Relaxed point defects in Li3TaTe4 (P-43m)

Each is one defect in a periodic cell, named by the atoms that it adds and removes. Nearby atoms may have rearranged, and its site needn't be the most stable one. Unless it was free, the lattice is the bulk crystal's, which may come from another functional.

One Ta vacancy (Li18Ta5Te24, charge -5), loosely relaxed in r2SCAN+rVV10:
47
Lattice="6.5202 -6.5202 6.5202 6.5202 -6.5202 -6.5202 6.5202 13.0403 0" pbc="T T T"
Te 7.949 -5.064 -5.096
Te 11.297 4.719 -4.785
Te 8.292 1.648 -4.721
Ta 9.784 -9.702 -3.263
Li 9.755 -5.848 -3.275
Li 7.205 -3.262 -3.255
Ta 3.345 -3.249 -3.258
Li 12.373 -3.244 -3.269
Li 9.803 -0.663 -3.273
Ta 9.781 3.182 -3.263
Li 13.043 3.261 -3.188
Li 9.844 6.503 -3.219
Te 8.294 -8.178 -1.766
Te 4.867 -4.731 -1.755
Te 14.692 -1.786 -1.76
Te 1.803 -1.718 -1.767
Te 11.274 1.66 -1.762
Te 8.264 4.731 -1.759
Te 4.743 1.765 -1.714
Te 11.563 -5.052 -1.463
Te 7.983 -1.432 -1.456
Li 9.773 -3.248 -0.561
Li 9.829 -9.682 -0.002
Li 16.222 -3.298 0.011
Li 3.339 -3.214 0.01
Li 9.73 3.157 -0.001
Li 3.259 3.266 0.533
Te 5.084 5.08 1.417
Te 8.274 -4.753 1.722
Te 11.285 -1.766 1.725
Te 14.847 1.754 1.739
Te 11.241 4.76 1.737
Te 8.269 8.324 1.734
Te 11.411 -8.295 1.806
Te 4.748 -1.643 1.801
Te 8.151 1.771 1.813
Li 9.838 -6.479 3.201
Li 13.01 -3.314 3.233
Li 6.55 -3.208 3.229
Li 9.726 -0.043 3.21
Ta 9.78 -3.262 3.266
Ta 9.7 3.248 3.266
Li 13.042 3.257 3.279
Li 9.723 6.536 3.296
Te 4.779 -4.732 4.76
Te 8.295 -1.77 4.801
Te 11.24 1.72 4.761

One interstitial Te atom (Li18Ta6Te25, charge -2), loosely relaxed in r2SCAN+rVV10:
49
Lattice="6.5202 -6.5202 6.5202 6.5202 -6.5202 -6.5202 6.5202 13.0403 0" pbc="T T T"
Te 8.351 1.833 -4.832
Te 8.001 -4.728 -4.695
Te 11.226 -1.55 -4.715
Te 11.318 4.899 -4.735
Li 9.978 -6.514 -3.46
Ta 9.776 -3.3 -3.326
Ta 9.789 3.344 -3.266
Li 9.709 6.575 -3.262
Li 6.47 -3.151 -3.205
Li 9.743 0.055 -3.21
Ta 16.284 3.102 -3.213
Li 13.065 3.36 -3.219
Te 4.901 1.708 -2.148
Te 8.356 -8.179 -1.817
Te 14.614 -1.949 -1.801
Te 8.184 -1.636 -1.849
Te 8.208 4.806 -1.762
Te 11.245 8.28 -1.759
Te 1.805 -1.651 -1.662
Te 11.292 1.846 -1.747
Te 17.707 1.614 -1.564
Te 11.1 -4.659 -1.495
Li 9.529 -3.068 -0.054
Li 16.357 -3.106 -0.024
Li 3.491 3.012 0.018
Li 16.127 3.238 0.009
Li 9.9 3.464 0.019
Li 9.603 9.581 0.053
Te 5.155 1.274 1.352
Te 11.178 -1.617 1.645
Te 11.206 -8.299 1.698
Te 8.155 -4.729 1.699
Te 4.844 -2.199 1.718
Te 8.651 1.655 1.651
Te 14.642 1.798 1.843
Te 11.333 4.914 1.872
Te 8.128 8.132 1.869
Li 13.035 -3.096 3.003
Li 6.436 2.975 3.029
Li 9.695 -6.485 3.11
Ta 9.775 -3.252 3.15
Ta 9.86 3.228 3.272
Ta 16.245 3.296 3.29
Li 13.036 3.399 3.399
Li 9.639 6.423 3.441
Li 6.528 -3.429 3.517
Li 9.847 -0.028 3.471
Te 8.35 -1.859 4.891
Te 11.38 1.796 4.883

One interstitial Li atom (Li19Ta6Te24, charge +1), loosely relaxed in r2SCAN+rVV10:
49
Lattice="6.5202 -6.5202 6.5202 6.5202 -6.5202 -6.5202 6.5202 13.0403 0" pbc="T T T"
Te 8.346 -4.833 -4.815
Te 11.355 -1.857 -4.838
Te 8.238 1.706 -4.762
Te 11.272 4.745 -4.78
Ta 9.758 -9.746 -3.253
Ta 3.273 -3.264 -3.256
Li 6.529 -3.298 -3.285
Ta 9.809 -3.294 -3.28
Li 9.836 -0.021 -3.324
Ta 9.767 3.231 -3.262
Li 13.011 3.219 -3.297
Li 6.524 3.206 -3.203
Li 9.789 6.507 -3.246
Li 9.619 -6.56 -3.094
Li 13.09 -3.102 -3.087
Te 11.354 -4.835 -1.831
Te 8.318 -1.779 -1.777
Te 11.29 1.712 -1.756
Te 4.79 -4.775 -1.739
Te 14.909 -1.645 -1.697
Te 14.711 4.667 -1.673
Te 8.265 4.752 -1.747
Te 4.711 1.78 -1.632
Li 9.85 -9.798 0.021
Li 9.836 -3.317 -0.005
Li 16.299 -3.323 0.014
Li 3.316 -3.196 -0.016
Li 9.728 3.194 -0.02
Li 3.088 3.411 -0.042
Li 5.17 1.354 1.348
Te 8.299 -4.806 1.75
Te 14.821 1.739 1.739
Te 11.277 4.721 1.692
Te 8.301 8.313 1.703
Te 11.318 -8.249 1.773
Te 11.325 -1.792 1.759
Te 4.723 -1.605 1.791
Te 8.129 1.796 1.794
Li 6.507 -3.25 3.157
Li 9.773 0.011 3.158
Li 13.044 3.241 3.231
Li 9.834 6.552 3.168
Li 9.801 -6.537 3.316
Ta 9.762 -3.252 3.269
Ta 9.76 3.283 3.262
Te 4.801 -4.75 4.713
Te 8.196 -1.676 4.656
Te 11.266 1.725 4.722
Te 14.772 4.757 4.768
